Relaxed structures: In0.3125Al0.6875P/AlP on AlP(001)

Each layer is strained to the substrate's lattice, and an alloy is one quasirandom cell.

A superlattice of the two layers (Al39In9P48), relaxed in r2SCAN:
96
Lattice="7.7259 0 0 0 7.7259 0 0 0 33.5467" pbc="T T T"
In 0.03 3.876 0.775
Al 3.834 3.878 0.777
In 0.035 7.713 0.766
In 3.831 7.714 0.769
P 5.697 3.956 2.192
P 2.029 3.86 2.312
P 5.799 7.636 2.283
P 1.931 0.006 2.405
Al 1.945 1.951 3.722
In 5.782 1.955 3.7
Al 1.945 5.777 3.706
Al 5.782 5.774 3.662
P 7.703 5.779 5.042
P 3.887 5.791 5.06
P 0.091 1.94 5.169
P 3.771 1.933 5.188
Al 3.872 3.897 6.466
Al 7.717 3.894 6.467
Al 3.871 7.691 6.466
Al 7.717 7.689 6.466
P 5.791 3.863 7.849
P 1.934 3.976 7.773
P 1.942 7.615 7.792
P 5.781 7.725 7.867
In 1.954 1.944 9.233
Al 5.773 1.944 9.243
Al 1.95 5.782 9.236
Al 5.776 5.781 9.235
P 0.01 5.794 10.532
P 7.628 1.927 10.648
P 3.852 5.697 10.624
P 3.962 2.029 10.741
In 0.006 3.899 12.166
Al 3.861 3.9 12.156
In 0.01 7.686 12.167
In 3.859 7.691 12.159
P 5.693 3.988 13.61
P 2.034 3.867 13.666
P 5.796 7.61 13.714
P 1.937 0.002 13.769
Al 1.951 1.957 15.075
In 5.778 1.961 15.081
Al 1.951 5.774 15.076
Al 5.778 5.771 15.116
P 0.012 5.77 16.446
P 0.103 1.952 16.523
P 3.853 5.787 16.484
P 3.761 1.938 16.562
Al 0.022 7.708 17.823
Al 0.022 3.878 17.862
Al 3.843 3.879 17.875
Al 3.844 7.709 17.861
P 1.929 3.88 19.248
P 5.799 3.865 19.202
P 1.923 7.708 19.228
P 5.805 7.723 19.183
Al 1.929 1.927 20.572
Al 5.798 1.927 20.556
Al 1.929 5.799 20.604
Al 5.798 5.798 20.561
P 3.868 1.929 21.924
P 7.722 1.93 21.928
P 3.874 5.796 21.937
P 7.715 5.796 21.941
Al 3.867 0.003 23.291
Al 7.722 0.003 23.291
Al 3.867 3.86 23.291
Al 7.722 3.86 23.291
P 1.93 0 24.645
P 1.929 3.862 24.649
P 5.795 0.001 24.651
P 5.796 3.861 24.655
Al 1.927 1.928 26.008
Al 5.798 1.928 26.009
Al 1.927 5.797 26.009
Al 5.798 5.797 26.009
P 3.864 1.928 27.356
P 7.723 1.921 27.375
P 3.864 5.798 27.36
P 7.724 5.804 27.379
Al 3.866 0.003 28.72
Al 3.866 3.86 28.707
Al 7.721 3.86 28.72
Al 7.721 0.002 28.76
P 1.953 0.008 30.095
P 5.77 0.002 30.114
P 1.937 3.855 30.056
P 5.787 3.861 30.076
Al 1.953 1.95 31.447
Al 1.952 5.777 31.416
Al 5.769 1.949 31.464
Al 5.769 5.777 31.456
P 0.006 1.934 32.749
P 0.018 5.792 32.72
P 3.838 5.693 32.822
P 3.853 2.032 32.852
